Relaxed structures: I-4m2 KGa3(112) on F-43m CdSe(100)

1 cell of KGa3(112) on 4 of CdSe(100), with [1-10] along [01-1]; the film is strained by +1.3% and −1.1% in the plane and +0.3% along its normal. The learned potential PET-MAD placed the film on the substrate, for up to three pairs of terminations. DFT then relaxed up to 6 Å on each side of the interface, with the rest of the substrate held and the rest of the film rigid, and the same atoms of each slab alone.

The interface (32 Cd, 54 Ga, 18 K and 32 Se atoms), relaxed in r2SCAN+rVV10:
136
Lattice="0 8.6421 0 -8.6421 0 0 0 0 61.44" pbc="T T F"
Se -6.499 4.314 6.95
Se -2.178 8.635 6.95
Cd -2.158 1.644 8.823
Cd -6.486 2.676 8.834
Cd -6.479 5.965 8.823
Cd -2.165 6.997 8.834
Se -4.322 2.162 10.28
Se -0.007 2.163 10.286
Se -4.329 6.485 10.286
Se -0.001 6.483 10.28
Cd -8.619 0.001 11.827
Cd -4.342 0.005 11.829
Cd -4.298 4.322 11.827
Cd -0.021 4.327 11.829
Se -6.482 0 13.348
Se -2.16 0 13.348
Se -6.482 4.321 13.348
Se -2.16 4.321 13.348
Cd -6.482 2.16 14.876
Cd -2.16 2.16 14.876
Cd -6.482 6.482 14.876
Cd -2.16 6.482 14.876
Se -4.321 2.16 16.403
Se 0 2.16 16.403
Se -4.321 6.482 16.403
Se 0 6.482 16.403
Cd -4.321 0 17.931
Cd 0 0 17.931
Cd -4.321 4.321 17.931
Cd 0 4.321 17.931
Se -6.482 0 19.459
Se -2.16 0 19.459
Se -6.482 4.321 19.459
Se -2.16 4.321 19.459
Cd -6.482 2.16 20.986
Cd -2.16 2.16 20.986
Cd -6.482 6.482 20.986
Cd -2.16 6.482 20.986
Se -4.321 2.16 22.514
Se 0 2.16 22.514
Se -4.321 6.482 22.514
Se 0 6.482 22.514
Cd -4.321 0 24.042
Cd 0 0 24.042
Cd -4.321 4.321 24.042
Cd 0 4.321 24.042
Se -6.482 0 25.57
Se -2.16 0 25.57
Se -6.482 4.321 25.57
Se -2.16 4.321 25.57
Cd -2.199 2.18 27.041
Cd -6.43 2.159 27.074
Cd -6.416 6.495 27.143
Cd -2.201 6.474 27.106
Se -0.019 2.01 28.489
Se -4.287 2.202 28.621
Se -0.01 6.404 28.602
Se -4.28 6.296 28.755
Cd -8.439 4.083 29.991
Cd -4.04 8.573 30.021
Cd -0.025 8.521 30.153
Cd -4.371 4.081 30.506
Se -6.302 0.432 31.314
Se -2.099 0.627 31.739
Ga -7.685 4.932 32.219
Ga -5.281 4.771 32.845
Ga -6.363 7.152 32.763
K -8.195 1.603 33.328
K -2.098 3.943 33.35
Ga -0.056 6.548 33.721
Ga -2.099 7.862 33.866
Ga -4.259 6.777 34.189
K -4.727 1.555 34.261
Ga -7.452 4.565 34.903
Ga -6.753 7.114 35.347
Ga -5.046 4.989 35.647
Ga -1.491 0.675 35.827
Ga -8.487 2.822 36.4
Ga -7.764 0.257 36.804
K -1.741 5.784 36.757
Ga -2.401 2.342 37.299
Ga -4.453 3.652 37.639
K -4.448 8.112 37.621
Ga -6.528 2.358 38.009
Ga -1.166 0.246 38.558
K -7.211 5.84 38.592
Ga -0.451 2.798 38.98
Ga -7.411 0.68 39.473
Ga -3.789 5.002 39.621
Ga -2.107 7.119 40.114
K -3.988 1.52 40.502
Ga -1.392 4.567 40.536
Ga -4.673 6.679 41.085
K -6.733 3.683 41.429
Ga -6.733 7.993 41.429
Ga -0.151 6.679 41.773
Ga -3.431 4.567 42.322
K -0.835 1.519 42.356
Ga -2.717 7.119 42.744
Ga -1.035 5.002 43.237
Ga -6.055 0.681 43.385
Ga -4.373 2.798 43.878
Ga -3.658 0.246 44.3
K -6.254 5.84 44.266
Ga -6.938 2.358 44.849
Ga -0.356 3.672 45.193
K -0.356 8.004 45.193
Ga -2.417 2.358 45.537
Ga -5.697 0.246 46.086
K -3.101 5.84 46.12
Ga -4.982 2.798 46.508
Ga -3.3 0.68 47.001
Ga -8.32 5.002 47.148
Ga -6.638 7.119 47.642
K -8.52 1.52 48.03
Ga -5.924 4.567 48.064
Ga -0.562 6.679 48.613
K -2.622 3.683 48.957
Ga -2.622 7.993 48.957
Ga -4.7 6.633 49.292
K -5.368 1.406 49.841
Ga -7.997 4.576 49.806
Ga -7.181 7.095 50.283
Ga -5.617 4.928 50.804
Ga -1.948 0.678 50.95
Ga -0.262 2.742 51.258
K -2.107 5.806 51.725
Ga -8.152 0.282 51.756
Ga -2.655 2.459 52.573
Ga -4.841 3.56 52.712
Ga -6.833 2.125 53.035
K -4.845 7.994 53.081
Ga -1.601 8.545 53.44
Ga -0.55 2.275 53.921
K -7.7 5.348 53.962
Ga -7.873 0.061 54.52

The strained slab of I-4m2 KGa3(112) alone (54 Ga and 18 K atoms), relaxed in r2SCAN+rVV10:
72
Lattice="0 8.6421 0 -8.6421 0 0 0 0 35.84" pbc="T T F"
Ga -7.944 4.523 6.638
K -8.085 1.091 6.882
Ga -6.484 6.763 7.313
Ga -5.636 4.32 7.782
K -2.274 3.658 8.051
Ga -0.238 6.518 8.168
Ga -2.243 8.016 8.297
Ga -4.334 6.746 8.593
K -5 1.456 9.466
Ga -7.616 4.578 9.479
Ga -6.83 7.025 9.979
Ga -5.133 5.002 10.268
Ga -1.472 0.407 10.418
Ga -8.527 2.741 10.972
K -1.714 5.702 11.334
Ga -7.724 0.218 11.445
Ga -2.346 2.264 11.87
Ga -4.406 3.655 12.246
K -4.393 7.967 12.242
Ga -6.509 2.37 12.616
Ga -1.147 0.258 13.164
K -7.193 5.852 13.199
Ga -0.432 2.81 13.586
Ga -7.392 0.692 14.08
Ga -3.77 5.014 14.227
Ga -2.088 7.131 14.721
K -3.97 1.531 15.108
Ga -1.374 4.579 15.143
Ga -4.654 6.691 15.692
K -6.714 3.695 16.036
Ga -6.714 8.005 16.036
Ga -0.132 6.691 16.38
Ga -3.413 4.579 16.928
K -0.816 1.531 16.963
Ga -2.698 7.131 17.35
Ga -1.016 5.013 17.844
Ga -6.036 0.693 17.991
Ga -4.354 2.81 18.485
Ga -3.639 0.258 18.907
K -6.235 5.852 18.872
Ga -6.919 2.37 19.456
Ga -0.338 3.684 19.8
K -0.338 8.016 19.8
Ga -2.398 2.37 20.144
Ga -5.678 0.258 20.692
K -3.082 5.852 20.727
Ga -4.964 2.81 21.114
Ga -3.281 0.692 21.608
Ga -8.301 5.014 21.755
Ga -6.619 7.131 22.248
K -8.501 1.531 22.636
Ga -5.905 4.579 22.671
Ga -0.543 6.691 23.22
K -2.603 3.695 23.564
Ga -2.603 8.005 23.564
Ga -4.681 6.644 23.899
K -5.349 1.418 24.447
Ga -7.978 4.588 24.413
Ga -7.162 7.107 24.89
Ga -5.599 4.94 25.411
Ga -1.929 0.69 25.556
Ga -0.243 2.754 25.865
K -2.088 5.817 26.332
Ga -8.133 0.294 26.363
Ga -2.636 2.471 27.18
Ga -4.822 3.572 27.318
Ga -6.814 2.137 27.642
K -4.826 8.006 27.687
Ga -1.582 8.557 28.047
Ga -0.531 2.287 28.527
K -7.681 5.359 28.568
Ga -7.855 0.073 29.127

The interface (32 Cd, 54 Ga, 18 K and 32 Se atoms), relaxed in r2SCAN+rVV10:
136
Lattice="0 8.6421 0 -8.6421 0 0 0 0 60.48" pbc="T T F"
Cd -4.329 4.314 7.245
Cd -0.008 8.635 7.245
Se -2.452 -0.001 7.363
Se -6.773 4.32 7.363
Se -1.885 4.318 7.363
Se -6.205 8.639 7.363
Cd -6.486 2.158 8.92
Cd -2.165 2.159 8.923
Cd -6.486 6.48 8.923
Cd -2.165 6.479 8.92
Se -0.004 2.148 10.471
Se -4.327 2.174 10.471
Se -4.325 6.469 10.471
Se -0.006 6.495 10.471
Cd -4.321 0 11.987
Cd 0 0 11.987
Cd -4.321 4.321 11.987
Cd 0 4.321 11.987
Se -6.482 0 13.515
Se -2.16 0 13.515
Se -6.482 4.321 13.515
Se -2.16 4.321 13.515
Cd -6.482 2.16 15.043
Cd -2.16 2.16 15.043
Cd -6.482 6.482 15.043
Cd -2.16 6.482 15.043
Se -4.321 2.16 16.571
Se 0 2.16 16.571
Se -4.321 6.482 16.571
Se 0 6.482 16.571
Cd -4.321 0 18.098
Cd 0 0 18.098
Cd -4.321 4.321 18.098
Cd 0 4.321 18.098
Se -6.482 0 19.626
Se -2.16 0 19.626
Se -6.482 4.321 19.626
Se -2.16 4.321 19.626
Cd -6.482 2.16 21.154
Cd -2.16 2.16 21.154
Cd -6.482 6.482 21.154
Cd -2.16 6.482 21.154
Se -4.321 2.16 22.681
Se 0 2.16 22.681
Se -4.321 6.482 22.681
Se 0 6.482 22.681
Cd -4.321 0 24.209
Cd 0 0 24.209
Cd -4.321 4.321 24.209
Cd 0 4.321 24.209
Se -6.493 4.377 25.718
Se -2.143 4.423 25.684
Se -2.16 8.634 25.741
Se -6.476 0.012 25.769
Cd -2.016 2.24 27.112
Cd -6.608 2.223 27.241
Cd -6.424 6.49 27.324
Cd -2.028 6.5 27.322
Se -4.277 2.434 28.545
Se -0.059 2.093 28.823
Se -4.213 6.199 28.827
Se -8.564 6.66 28.922
Cd -4.179 8.64 29.594
Cd -0.267 4.345 30.094
Ga -4.493 3.212 30.98
Ga -6.17 0.968 31.142
K -0.595 0.203 31.29
K -6.235 6.317 31.369
Ga -3.659 0.971 32.114
Ga -6.731 3.146 32.296
Ga -2.571 3.427 32.658
Ga -0.28 4.273 32.767
K -2.951 6.768 33.576
Ga -5.619 1.217 33.757
Ga -4.837 3.721 34.071
Ga -3.147 1.676 34.49
Ga -8.171 5.792 34.566
Ga -6.551 8.012 35.154
K -8.373 2.248 35.451
Ga -5.779 5.476 35.577
Ga -0.412 7.53 36.053
Ga -2.452 0.273 36.426
K -2.428 4.572 36.358
Ga -4.545 7.598 36.781
Ga -7.825 5.486 37.33
K -5.229 2.439 37.364
Ga -7.111 8.038 37.752
Ga -5.429 5.921 38.245
Ga -1.807 1.6 38.393
Ga -0.125 3.717 38.886
Ga -8.052 1.165 39.308
K -2.006 6.76 39.274
Ga -2.69 3.278 39.857
K -4.75 0.281 40.201
Ga -4.75 4.591 40.201
Ga -6.811 3.277 40.545
Ga -1.449 1.165 41.093
K -7.495 6.76 41.128
Ga -0.734 3.717 41.516
Ga -7.694 1.6 42.009
Ga -4.072 5.921 42.157
Ga -2.39 8.039 42.65
K -4.272 2.439 43.038
Ga -1.676 5.486 43.072
Ga -4.956 7.599 43.621
Ga -7.016 0.27 43.965
K -7.016 4.602 43.965
Ga -0.434 7.598 44.309
K -1.118 2.439 44.892
Ga -3.715 5.486 44.858
Ga -3 8.038 45.279
Ga -1.318 5.921 45.773
Ga -6.338 1.6 45.92
Ga -4.656 3.717 46.414
Ga -3.942 1.165 46.836
K -6.537 6.76 46.802
Ga -7.222 3.278 47.385
K -0.64 0.281 47.729
Ga -0.64 4.591 47.729
Ga -2.718 3.231 48.064
Ga -6.014 1.174 48.578
K -3.386 6.646 48.612
Ga -5.199 3.693 49.055
Ga -3.635 1.527 49.577
Ga -8.607 5.919 49.721
Ga -6.921 7.982 50.03
K -0.125 2.404 50.497
Ga -6.17 5.523 50.528
Ga -0.672 7.699 51.345
Ga -2.859 0.158 51.484
Ga -4.851 7.366 51.807
K -2.863 4.593 51.852
Ga -8.261 5.143 52.212
K -5.718 1.946 52.734
Ga -7.21 7.515 52.692
Ga -5.891 5.301 53.292
